Relaxed structures from a DFT study of interstitial H in amorphous In2O3

They can include metastable forms and reference structures, such as a clean host or a free molecule. Learned potentials proposed many of the starting structures, and made any amorphous part.

A periodic cell (1 H, 72 In and 108 O atoms, charge +1), relaxed in HSE06:
181
Lattice="13.4364 0 0 0 13.4364 0 0 0 13.4364" pbc="T T T"
O 12.609 12.041 0.071
O 1.902 3.769 0.228
O 11.098 4.043 0.258
In 7.347 9.666 0.35
O 12.366 1.683 0.384
O 2.804 11.489 0.357
O 8.483 2.138 0.46
O 6.418 7.662 0.471
In 2.277 9.244 0.57
O 0.234 9.493 0.635
In 6.958 3.55 0.662
O 11.068 6.964 0.653
O 1.832 7.148 0.853
In 13.257 3.81 1.041
O 8.052 5.359 1.069
O 9.366 13.005 1.071
O 10.762 10.44 1.314
O 5.585 10.646 1.25
In 13.176 7.186 1.43
In 3.717 3.845 1.636
In 2.734 13.129 1.588
O 6.694 0.402 1.669
In 10.316 5.316 1.688
O 4.514 5.817 1.802
In 10.112 8.521 1.782
In 12.774 10.77 2.036
O 5.71 3.229 2.197
In 6.501 6.467 2.234
O 8.098 10.346 2.18
O 3.305 1.759 2.331
In 12.419 0.892 2.385
In 8.706 1.175 2.374
O 1 0.164 2.531
O 12.566 5.428 2.547
O 3.056 8.884 2.488
In 6.666 12.005 2.61
O 12.037 8.556 2.727
O 13.419 2.77 2.841
O 2.097 4.65 2.877
In 2.867 6.602 2.885
O 8.73 7.508 2.933
In 9.85 11.647 2.854
O 10.609 1.795 2.978
In 4.831 9.679 3.019
O 11.841 12.41 3.042
O 4.369 12.736 3.01
In 5.326 1.394 3.183
O 9.723 4.647 3.43
O 0.971 7.548 3.504
O 5.947 8.046 3.613
In 1.692 1.825 3.711
O 8.418 12.871 3.665
O 0.597 10.955 3.757
O 7.662 2.109 3.953
In 0.293 4.592 4.121
O 6.934 5.571 4.116
In 7.818 9.166 4.059
In 1.755 9.347 4.205
O 9.748 10.013 4.208
O 6.238 10.752 4.211
In 12.48 7.623 4.537
In 10.368 3.097 4.615
In 8.963 6.167 4.698
O 3.738 6.192 4.826
O 3.616 10.164 4.839
O 4.803 2.708 4.873
O 5.96 0.203 5.021
O 0.33 0.917 5.075
In 6.839 3.686 5.058
In 4.591 12.033 5.075
In 13.207 12.393 5.087
O 1.706 3.313 5.291
In 7.99 0.528 5.405
O 10.834 6.723 5.403
In 5.742 6.793 5.45
O 12.156 3.745 5.578
O 0.054 6.08 5.652
O 7.872 7.838 5.735
In 3.599 4.252 5.754
O 8.839 4.262 5.848
O 12.687 9.296 5.833
O 11.244 12.262 5.77
In 10.872 10.256 5.861
O 9.754 1.593 6.014
O 1.878 8.696 6.238
O 3.498 13.352 6.32
In 0.025 2.362 6.534
O 5.638 4.867 6.452
In 5.049 1.319 6.604
O 6.933 2.345 6.92
In 3.866 9.38 6.857
O 8.395 12.665 6.943
In 11.653 5.601 7.029
In 1.364 6.81 7.046
O 5.1 11.11 7.032
O 4.942 7.69 7.193
O 0.265 11.959 7.172
H 3.767 6.252 7.322
In 10.466 13.432 7.294
In 0.608 9.962 7.442
In 8.994 2.951 7.507
O 3.025 5.635 7.532
O 9.863 9.968 7.568
O 4.088 2.825 7.69
In 8.798 8.234 7.683
O 12.228 1.203 7.789
In 6.931 11.621 7.965
O 1.021 3.037 8.221
O 10.452 6.931 8.193
In 3.555 12.348 8.16
In 5.928 3.902 8.304
O 10.687 4.088 8.294
O 2.642 10.461 8.263
O 13.325 6.019 8.393
O 7.731 6.629 8.372
O 5.423 13.323 8.601
O 7.038 9.528 8.701
O 1.915 7.904 8.835
O 9.669 1.382 8.861
O 2.002 0.115 9.025
O 12.77 9.414 8.963
In 13.257 13.151 8.957
In 2.721 2.133 9.078
O 7.99 4.006 9.065
In 6.096 7.558 9.098
O 11.068 12.342 9.13
In 9.334 5.648 9.335
In 10.936 10.268 9.368
O 5.053 5.41 9.516
In 11.426 2.512 9.631
In 0.649 4.441 9.686
In 3.219 6.402 9.779
O 7.935 11.994 9.764
In 0.102 7.705 9.967
O 4.346 8.177 10.079
O 9.395 9.045 10.148
O 5.881 2.726 10.19
In 2.836 9.598 10.262
In 9.411 13.333 10.289
O 12.88 1.219 10.455
In 5.69 0.58 10.566
O 2.488 3.601 10.585
O 12.41 4.05 10.719
In 7.717 10.157 10.669
O 3.69 11.468 10.712
O 3.657 1.134 10.831
O 1.392 6.1 10.771
In 7.946 2.95 10.865
O 0.403 12.145 10.917
O 6.78 7.192 11.123
In 2.336 12.935 11.139
O 9.967 2.926 11.206
O 7.738 0.897 11.308
O 12.105 7.295 11.345
O 1.119 9.145 11.291
In 5.067 4.371 11.385
O 9.636 6.075 11.41
O 11.275 10.274 11.634
In 10.397 8.264 11.788
O 10.594 0.143 12.008
O 3.886 6.054 11.972
O 6.191 9.825 12.001
In 11.607 5.38 12.072
O 7.054 4.379 12.175
In 5.12 7.835 12.193
In 13.285 10.494 12.15
In 13 0.318 12.312
In 2.767 2.395 12.337
O 5.663 12.939 12.385
O 3.636 9.22 12.525
O 8.404 11.312 12.562
In 7.925 6.446 12.667
In 4.644 11.149 12.721
O 1.727 0.639 12.821
In 1.938 5.731 12.776
In 10.419 2.12 13.047
O 4.557 3.232 13.074
In 10.44 11.728 13.097
In 7.587 13.281 13.177
O 13.338 5.546 13.299
O 8.965 8.38 13.267

A periodic cell (1 H, 72 In and 108 O atoms, charge -1), relaxed in r2SCAN:
181
Lattice="13.4364 0 0 0 13.4364 0 0 0 13.4364" pbc="T T T"
O 12.644 11.966 0.042
O 11.093 4.045 0.239
O 1.976 3.841 0.294
O 12.348 1.688 0.409
O 0.039 9.25 0.441
In 7.333 9.681 0.396
O 8.401 2.147 0.468
O 11.024 6.998 0.548
O 6.36 7.714 0.549
In 2.169 9.174 0.642
In 6.797 3.556 0.674
O 1.84 7.061 0.77
In 13.289 3.8 0.973
O 8.007 5.341 1.094
O 9.35 13.026 1.146
In 13.136 7.177 1.261
O 5.621 10.748 1.29
O 10.804 10.483 1.422
In 10.318 5.342 1.646
In 3.734 3.865 1.749
In 2.589 12.658 1.745
O 6.69 0.439 1.783
In 10.108 8.556 1.793
O 4.653 5.738 1.984
In 12.91 10.722 2.036
O 1.678 10.735 2.054
O 8.166 10.325 2.239
O 3.278 1.85 2.321
In 6.601 6.526 2.322
In 12.469 0.937 2.421
In 8.713 1.246 2.428
O 12.601 5.409 2.421
O 3.315 8.665 2.416
O 5.849 3.199 2.499
O 1.026 0.158 2.615
O 12.024 8.485 2.682
In 6.83 12.015 2.66
O 0.053 2.812 2.834
In 2.878 6.628 2.754
O 8.725 7.501 2.946
O 10.654 1.845 2.959
O 2.169 4.698 3.02
In 4.935 9.681 3.039
In 9.988 11.684 3.022
O 11.941 12.45 3.029
In 5.132 1.27 3.13
O 4.265 12.693 3.073
O 9.737 4.673 3.401
O 1.018 7.627 3.395
In 1.733 1.827 3.743
O 8.507 12.93 3.749
O 6.037 8.067 3.755
In 1.826 9.533 3.957
O 8.061 2.329 4.13
In 0.293 4.638 4.106
In 7.891 9.194 4.138
O 7.017 5.575 4.227
O 0.051 10.601 4.215
O 9.842 9.972 4.286
O 6.326 10.803 4.27
In 12.625 7.694 4.486
In 10.343 3.116 4.624
In 9.063 6.18 4.714
O 3.67 10.252 4.738
In 6.538 3.623 4.762
O 4.616 2.655 4.939
O 3.781 6.344 4.863
O 5.997 0.297 4.954
O 0.279 0.925 5.07
In 4.668 12.06 5.135
In 13.146 12.411 5.164
O 1.666 3.277 5.346
O 11.015 6.68 5.271
H 3.271 6.961 5.411
In 8.025 0.638 5.477
O 12.231 3.826 5.595
In 5.912 6.815 5.634
O 7.944 7.838 5.799
O 11.151 12.204 5.768
O 1.965 8.655 5.962
In 10.999 10.153 5.965
O 9.852 1.615 6.096
In 3.479 4.183 6.056
O 9.365 4.501 6.084
O 12.591 8.888 6.237
O 5.564 4.839 6.409
O 3.542 13.326 6.407
In 0.045 2.354 6.566
In 5.078 1.308 6.681
In 1.025 6.68 6.665
O 6.971 2.417 6.817
In 3.817 9.391 6.77
In 11.319 5.472 6.985
O 8.363 12.734 7.002
O 5.125 11.087 7.06
O 0.215 11.84 7.22
O 4.917 7.731 7.258
In 10.476 13.397 7.342
In 9.017 2.971 7.537
O 2.498 5.391 7.489
In 0.67 9.801 7.46
O 9.782 10.046 7.598
O 12.265 1.137 7.778
O 4.113 2.816 7.797
In 8.719 8.297 7.792
In 6.95 11.62 8.01
O 13.087 5.924 8.163
O 10.33 6.952 8.164
O 1.06 2.845 8.34
In 5.952 3.962 8.305
O 2.65 10.408 8.256
In 3.603 12.308 8.297
O 7.608 6.62 8.357
O 1.6 7.92 8.423
O 10.648 4.077 8.495
O 5.499 13.383 8.578
O 7.016 9.532 8.767
O 9.671 1.387 8.898
In 13.33 13.062 8.974
O 2.057 0.099 9.125
O 7.963 4.02 9.072
In 3.161 6.52 9.126
O 12.759 9.524 9.093
In 6.024 7.586 9.186
O 11.021 12.318 9.184
In 2.797 2.103 9.273
In 0.691 4.53 9.417
In 9.245 5.696 9.372
In 10.879 10.242 9.412
O 4.994 5.48 9.45
In 11.47 2.475 9.65
In 0.037 7.669 9.831
O 7.906 11.994 9.84
O 4.17 8.131 10.079
O 5.885 2.764 10.199
O 9.362 8.941 10.178
In 2.828 9.69 10.332
In 9.43 13.327 10.319
O 12.744 1.051 10.436
O 1.526 6.126 10.491
O 3.816 11.528 10.539
In 5.777 0.609 10.57
O 12.626 3.943 10.678
In 7.745 10.135 10.747
O 2.776 3.648 10.762
In 7.964 3.033 10.924
O 0.48 12.04 10.91
O 3.752 1.09 10.982
O 12.035 7.141 11.166
O 6.712 7.276 11.172
O 1.128 9.004 11.219
O 7.812 0.97 11.313
O 10.026 3.028 11.264
In 4.91 4.381 11.34
In 2.385 12.903 11.338
O 9.559 6.039 11.448
O 11.199 10.213 11.678
In 11.572 5.209 11.92
In 10.414 8.162 11.859
O 6.16 9.808 12.022
In 13.253 10.387 12.05
O 10.541 0.134 12.101
O 6.974 4.44 12.167
In 12.941 0.281 12.319
O 3.973 6.015 12.251
In 4.995 7.841 12.263
O 5.816 12.978 12.384
In 2.861 2.37 12.509
O 1.491 0.87 12.647
In 1.932 5.702 12.565
O 3.576 9.357 12.6
O 8.411 11.293 12.625
In 7.834 6.447 12.701
In 4.749 11.224 12.683
In 10.388 2.116 13.106
O 13.334 5.505 13.127
In 10.453 11.695 13.181
In 7.67 13.359 13.221
O 4.713 3.204 13.263
O 8.918 8.384 13.295
O 2.947 12.046 13.267

A periodic cell (1 H, 72 In and 108 O atoms, charge -1), relaxed in HSE06:
181
Lattice="13.4364 0 0 0 13.4364 0 0 0 13.4364" pbc="T T T"
O 12.629 11.979 0.021
O 11.089 4.051 0.232
O 1.968 3.838 0.293
O 12.317 1.684 0.398
O 0.052 9.264 0.446
In 7.339 9.661 0.386
O 8.406 2.143 0.486
O 6.364 7.706 0.548
O 11.036 6.982 0.578
In 6.802 3.551 0.674
In 2.172 9.155 0.664
O 1.824 7.061 0.779
In 13.296 3.813 0.991
O 7.988 5.344 1.087
O 9.321 13 1.139
In 13.138 7.186 1.287
O 5.627 10.732 1.296
O 10.812 10.467 1.404
In 10.332 5.331 1.653
O 6.687 0.414 1.786
In 3.733 3.873 1.757
In 10.128 8.545 1.783
In 2.59 12.635 1.773
O 4.639 5.741 2.001
O 1.691 10.728 2.035
In 12.92 10.737 2.041
O 8.167 10.303 2.22
In 6.59 6.51 2.318
In 12.454 0.925 2.395
In 8.708 1.228 2.428
O 3.292 1.891 2.371
O 12.62 5.408 2.428
O 3.325 8.659 2.427
O 1.023 0.2 2.548
O 5.855 3.189 2.481
In 6.85 11.994 2.643
O 12.03 8.489 2.702
O 0.03 2.807 2.835
In 2.869 6.633 2.775
O 10.645 1.818 2.973
O 2.149 4.715 3.004
O 8.761 7.5 2.952
In 4.95 9.663 3.04
In 9.984 11.677 2.983
O 11.922 12.445 2.99
In 5.143 1.271 3.132
O 4.241 12.72 3.094
O 9.756 4.661 3.399
O 1.025 7.661 3.401
In 1.714 1.83 3.725
O 6.061 8.057 3.74
O 8.514 12.917 3.738
In 1.838 9.544 3.973
O 8.048 2.307 4.127
In 0.297 4.636 4.118
In 7.904 9.176 4.122
O 7.028 5.564 4.225
O 0.126 10.688 4.19
O 6.333 10.795 4.245
O 9.814 10.016 4.292
In 12.635 7.688 4.503
In 10.35 3.1 4.622
In 9.08 6.169 4.704
O 3.692 10.25 4.73
In 6.557 3.618 4.778
O 3.8 6.338 4.861
O 6 0.297 4.956
O 4.648 2.668 4.955
O 0.366 0.896 5.107
In 4.683 12.058 5.129
In 13.187 12.409 5.242
O 1.679 3.282 5.337
O 11.031 6.655 5.27
H 3.3 6.928 5.437
In 8.03 0.616 5.464
O 12.24 3.792 5.589
In 5.931 6.808 5.628
O 7.96 7.823 5.788
O 11.197 12.214 5.807
O 1.968 8.689 5.983
In 10.964 10.178 5.96
O 9.836 1.61 6.096
In 3.496 4.175 6.058
O 9.373 4.481 6.068
O 12.586 8.967 6.17
O 5.581 4.842 6.418
O 3.575 13.316 6.415
In 0.072 2.351 6.567
In 5.085 1.308 6.677
In 1.03 6.65 6.661
O 6.968 2.416 6.823
In 3.829 9.4 6.765
In 11.312 5.455 6.982
O 8.361 12.729 6.996
O 5.136 11.094 7.052
O 4.966 7.77 7.226
O 0.253 11.831 7.268
In 10.481 13.413 7.347
In 9.002 2.967 7.526
O 2.54 5.419 7.463
In 0.669 9.782 7.46
O 9.783 10.012 7.598
O 12.29 1.127 7.761
O 4.118 2.805 7.797
In 8.71 8.285 7.788
In 6.945 11.632 8.015
O 13.078 5.895 8.147
O 10.301 6.921 8.149
O 1.072 2.872 8.347
In 5.938 3.965 8.312
O 2.67 10.4 8.261
In 3.597 12.311 8.294
O 7.602 6.644 8.4
O 1.573 7.89 8.423
O 10.629 4.064 8.485
O 5.49 13.367 8.602
O 7.008 9.543 8.782
O 9.671 1.385 8.889
In 13.34 13.083 8.983
O 2.068 0.119 9.125
O 7.953 4.015 9.063
O 12.728 9.488 9.053
In 3.134 6.495 9.151
In 6.006 7.601 9.192
O 10.998 12.316 9.175
In 2.804 2.118 9.28
In 0.628 4.528 9.427
In 9.233 5.683 9.369
In 10.877 10.252 9.401
O 4.974 5.477 9.453
In 11.427 2.485 9.668
In 0.037 7.684 9.847
O 7.916 11.999 9.832
O 4.145 8.119 10.068
O 5.874 2.773 10.201
O 9.356 8.98 10.182
In 2.836 9.694 10.326
In 9.422 13.336 10.314
O 12.678 1.043 10.432
O 1.499 6.101 10.499
In 5.764 0.613 10.577
O 3.792 11.524 10.56
O 12.571 3.959 10.683
In 7.732 10.161 10.744
O 2.796 3.646 10.77
In 7.935 3.029 10.913
O 0.482 12.061 10.918
O 3.755 1.095 10.987
O 6.671 7.249 11.186
O 12.028 7.159 11.174
O 1.119 9.045 11.189
O 7.793 0.974 11.309
O 9.982 3.004 11.262
In 4.905 4.393 11.347
In 2.389 12.916 11.344
O 9.557 6.045 11.436
O 11.215 10.211 11.67
In 10.398 8.181 11.829
In 11.577 5.245 11.947
O 6.16 9.807 12.027
O 10.495 0.128 12.107
In 13.255 10.406 12.06
O 6.969 4.425 12.173
O 3.952 6.027 12.242
In 12.933 0.292 12.311
In 4.987 7.842 12.277
O 5.841 12.947 12.364
In 2.862 2.382 12.505
O 1.468 0.913 12.575
In 1.927 5.698 12.582
O 3.571 9.358 12.622
O 8.416 11.271 12.62
In 7.829 6.442 12.694
In 4.746 11.223 12.697
In 10.373 2.124 13.095
O 13.337 5.503 13.14
In 10.451 11.686 13.17
In 7.676 13.344 13.207
O 4.698 3.222 13.266
O 8.928 8.362 13.285
O 2.991 12.123 13.282

A periodic cell (72 In and 108 O atoms), relaxed in r2SCAN:
180
Lattice="13.4364 0 0 0 13.4364 0 0 0 13.4364" pbc="T T T"
O 12.668 11.957 0.026
O 11.106 4.036 0.125
O 1.985 3.824 0.242
O 12.359 1.677 0.368
O 0.071 9.256 0.401
In 7.334 9.653 0.409
O 8.443 2.135 0.451
O 10.995 6.995 0.519
O 6.368 7.689 0.554
In 6.84 3.532 0.654
In 2.16 9.066 0.738
In 13.293 3.743 0.863
O 1.766 6.99 0.899
O 8.028 5.33 1.076
In 13.071 7.084 1.068
O 9.41 13.012 1.121
O 5.542 10.654 1.333
O 10.846 10.427 1.413
In 10.336 5.265 1.583
O 6.71 0.425 1.742
In 3.745 3.862 1.698
In 2.657 12.741 1.726
In 10.162 8.518 1.808
In 12.952 10.787 1.939
O 4.633 5.752 2.05
O 1.754 10.759 2.049
O 8.145 10.371 2.22
O 3.292 1.81 2.286
O 12.575 5.329 2.267
In 6.608 6.5 2.308
In 12.471 0.943 2.392
In 8.733 1.222 2.404
O 5.851 3.211 2.459
O 1.042 0.115 2.637
O 12.241 8.391 2.622
In 6.745 12.006 2.649
O 0.082 2.779 2.743
O 3.016 8.54 2.769
O 10.662 1.882 2.919
O 8.692 7.544 2.925
In 9.956 11.673 2.948
O 2.164 4.617 2.956
In 4.833 9.621 3.046
O 11.924 12.46 2.985
In 5.166 1.299 3.125
In 2.981 6.479 3.13
O 4.339 12.696 3.066
O 9.724 4.731 3.374
In 1.745 1.85 3.714
O 5.929 8.023 3.739
O 8.487 12.912 3.719
In 0.228 4.602 3.971
In 1.835 9.818 4.037
O 8.064 2.335 4.088
In 7.848 9.201 4.107
O 13.403 10.605 4.142
O 6.961 5.594 4.226
O 9.873 9.924 4.209
O 6.305 10.758 4.256
In 10.315 3.157 4.579
In 12.451 7.897 4.576
In 8.992 6.206 4.708
O 0.659 6.581 4.673
In 6.565 3.633 4.788
O 3.701 10.322 4.772
O 6.035 0.32 4.941
O 4.635 2.665 4.923
O 0.228 0.969 5
In 13.064 12.464 5.086
O 3.538 6.259 5.182
O 10.933 6.736 5.245
In 4.746 12.088 5.159
O 1.646 3.32 5.315
In 8.062 0.643 5.445
O 12.234 3.887 5.512
In 5.731 6.797 5.614
O 11.076 12.306 5.695
O 7.893 7.874 5.77
O 9.325 4.522 6.032
O 1.858 8.874 5.96
In 10.839 10.295 5.975
O 9.866 1.657 6.062
In 3.485 4.198 6.064
O 12.453 9.066 6.27
O 5.591 4.832 6.431
O 3.58 13.353 6.394
In 0.035 2.392 6.5
In 1.569 6.815 6.573
In 5.108 1.334 6.671
O 6.996 2.429 6.795
In 3.817 9.433 6.799
In 11.358 5.549 6.923
O 8.383 12.75 6.984
O 5.151 11.107 7.079
O 0.155 11.931 7.145
In 10.476 0.019 7.333
O 4.918 7.79 7.287
In 0.604 9.912 7.438
In 9.033 3.012 7.499
O 9.699 10.108 7.633
O 12.26 1.196 7.742
O 2.504 5.286 7.696
In 8.704 8.312 7.747
O 4.135 2.823 7.792
O 13.247 6.099 7.805
In 6.99 11.63 8.024
O 10.356 7.003 8.133
O 2.611 10.513 8.194
O 1.045 2.816 8.293
In 5.979 3.964 8.312
O 7.626 6.644 8.347
In 3.639 12.365 8.294
O 10.685 4.133 8.402
O 1.808 7.986 8.462
O 5.542 13.39 8.58
O 7.021 9.553 8.787
O 9.682 1.424 8.874
In 13.342 13.12 8.938
O 2.065 0.126 9.11
O 8.002 4.043 9.051
In 0.712 4.657 9.104
O 12.793 9.557 9.097
O 11.055 12.33 9.139
In 6.053 7.614 9.193
In 2.793 2.144 9.261
In 9.27 5.73 9.324
In 3.22 6.475 9.313
In 10.883 10.253 9.409
In 11.528 2.513 9.55
O 5.077 5.501 9.478
In 0.098 7.693 9.77
O 7.96 11.999 9.847
O 4.221 8.169 10.137
O 5.944 2.76 10.186
O 9.377 8.955 10.177
In 2.806 9.678 10.192
In 9.472 13.35 10.292
O 12.736 1.075 10.408
O 12.683 4.048 10.428
O 1.479 6.105 10.465
O 3.797 11.488 10.54
In 5.816 0.615 10.572
O 2.898 3.673 10.75
In 7.758 10.144 10.762
O 3.783 1.08 10.95
In 8.019 3.038 10.888
O 0.481 12.058 10.886
O 12.059 7.15 11.091
O 10.097 3.044 11.199
O 6.735 7.289 11.183
O 1.174 8.991 11.189
O 7.86 0.978 11.318
In 4.963 4.375 11.344
In 2.399 12.912 11.312
O 9.585 6.04 11.406
O 11.238 10.205 11.661
In 11.589 5.164 11.764
In 10.43 8.148 11.832
O 6.169 9.813 12.044
In 13.3 10.379 12.007
O 10.577 0.107 12.076
O 7.02 4.429 12.153
O 3.949 6.041 12.181
In 12.952 0.269 12.274
In 5.011 7.857 12.269
O 5.852 12.928 12.354
In 2.898 2.368 12.462
O 1.487 0.904 12.585
In 1.936 5.689 12.555
O 8.431 11.269 12.636
In 7.866 6.447 12.687
In 4.723 11.197 12.678
O 3.595 9.322 12.766
In 10.402 2.094 13.045
O 13.331 5.461 13.003
O 4.74 3.217 13.249
In 10.476 11.66 13.155
In 7.698 13.327 13.203
O 8.935 8.381 13.286
O 2.99 12.141 13.254
